Relaxed crystal structures

ScPt6In (Fm-3m), relaxed in r2SCAN:
{"group": "Fm-3m", "cell": {"a": 7.994}, "sites": [["Sc", "4a", 0, 0, 0], ["In", "4b", 0.5, 0.5, 0.5], ["Pt", "24d", 0, 0.25, 0.25]]}
